Relaxed crystal structures

K2Pb2Te3 (C2/c), relaxed in r2SCAN+rVV10:
{"group": "C2/c", "cell": {"a": 13.747, "b": 9.749, "c": 8.358, "beta": 104.46}, "sites": [["K", "8f", 0.0847, 0.2057, 0.0285], ["Pb", "8f", 0.1766, 0.4239, 0.5602], ["Te", "4e", 0, 0.4784, 0.25], ["Te", "8f", 0.1727, 0.1281, 0.6763]]}

NaAlTe2 (Fdd2), relaxed in r2SCAN+rVV10:
{"group": "Fdd2", "cell": {"a": 10.854, "b": 9.495, "c": 9.775}, "sites": [["Na", "8a", 0, 0, 0.025], ["Al", "8a", 0, 0, 0.4567], ["Te", "16b", 0.2811, 0.9832, 0.0699]]}

RbAlTe2 (I4/mcm), relaxed in r2SCAN:
{"group": "I4/mcm", "cell": {"a": 8.913, "c": 7.026}, "sites": [["Rb", "4a", 0, 0, 0.25], ["Al", "4b", 0, 0.5, 0.25], ["Te", "8h", 0.1579, 0.6579, 0]]}

NaMg2AlTe4 (I-42m), relaxed in r2SCAN+rVV10:
{"group": "I-42m", "cell": {"a": 6.736, "c": 11.812}, "sites": [["Al", "2a", 0, 0, 0], ["Na", "2b", 0, 0, 0.5], ["Mg", "4d", 0, 0.5, 0.25], ["Te", "8i", 0.225, 0.225, 0.1265]]}

NaAlTe2 (Pna21), relaxed in r2SCAN+rVV10:
{"group": "Pna2_1", "cell": {"a": 6.791, "b": 10.897, "c": 6.818}, "sites": [["Na", "4a", 0.017, 0.6233, 0.99], ["Al", "4a", 0.0724, 0.1255, 0.0556], ["Te", "4a", 0.0145, 0.096, 0.4318], ["Te", "4a", 0.0575, 0.6566, 0.4605]]}

KAlTe2 (Fdd2), relaxed in r2SCAN+rVV10:
{"group": "Fdd2", "cell": {"a": 11.349, "b": 10.623, "c": 9.403}, "sites": [["K", "8a", 0, 0, 0.05], ["Al", "8a", 0, 0, 0.509], ["Te", "16b", 0.2933, 0.9619, 0.126]]}
